Relaxed point defects in MgCdZn2Se4 (I-42m)

Each is one defect in a periodic cell, named by the atoms that it adds and removes. Nearby atoms may have rearranged, and its site needn't be the most stable one. Unless it was free, the lattice is the bulk crystal's, which may come from another functional.

One interstitial Fe atom (Cd8FeMg8Se32Zn16, net moment 2.5 μB), relaxed in r2SCAN+rVV10 with the lattice free:
65
Lattice="-11.6247 -0.0303 0.0138 -0.0302 -11.6246 0.0134 -11.669 -11.6685 11.8517" pbc="T T T"
Cd -8.766 -8.77 0.035
Cd -2.924 -8.734 0.02
Cd -8.731 -2.93 0.02
Se -1.439 -1.445 1.384
Se -7.228 -13.064 1.574
Se -4.389 -10.232 1.617
Se -7.266 -7.271 1.602
Se -13.061 -7.231 1.574
Se -4.45 -4.453 1.618
Se -10.227 -4.394 1.616
Se -10.277 -10.28 1.654
Zn -14.576 -11.733 3.002
Zn -8.629 -11.621 2.963
Zn -5.805 -8.725 2.963
Zn -11.617 -8.63 2.963
Zn -14.55 -5.875 2.986
Zn -8.72 -5.809 2.962
Zn -11.697 -2.954 2.986
Zn -5.843 -2.93 2.972
Fe -12.037 -12.033 3.378
Se -4.38 -13.153 4.344
Se -10.042 -13.123 4.322
Se -7.289 -10.123 4.343
Se -13.119 -10.04 4.323
Se -10.118 -7.291 4.344
Se -4.334 -7.322 4.346
Se -13.147 -4.382 4.343
Se -7.318 -4.338 4.347
Mg -14.572 -14.576 5.944
Cd -5.856 -11.658 5.928
Mg -8.747 -8.751 5.928
Cd -17.459 -5.869 5.942
Cd -11.654 -5.859 5.928
Mg -8.763 -14.602 5.991
Cd -11.698 -11.7 6.042
Mg -14.6 -8.766 5.993
Se -18.982 -18.987 7.538
Se -13.17 -18.967 7.525
Se -15.997 -16.001 7.531
Se -10.204 -16.004 7.543
Se -18.964 -13.174 7.525
Se -16.001 -10.208 7.544
Se -10.165 -10.169 7.516
Se -13.184 -13.188 7.581
Zn -17.509 -20.395 8.922
Zn -11.678 -20.365 8.893
Zn -20.391 -17.513 8.921
Zn -14.593 -17.497 8.897
Zn -17.493 -14.597 8.897
Zn -11.672 -14.584 8.924
Zn -20.361 -11.682 8.893
Zn -14.58 -11.676 8.924
Se -10.217 -13.085 10.229
Se -13.081 -10.221 10.23
Se -16.076 -18.914 10.276
Se -10.261 -18.897 10.276
Se -18.91 -16.08 10.275
Se -13.096 -16.085 10.26
Se -16.083 -13.099 10.26
Se -18.893 -10.264 10.277
Cd -14.707 -14.71 11.797
Mg -11.641 -11.646 11.751
Mg -17.485 -23.291 11.869
Mg -23.287 -17.488 11.868
Mg -17.525 -17.529 11.857
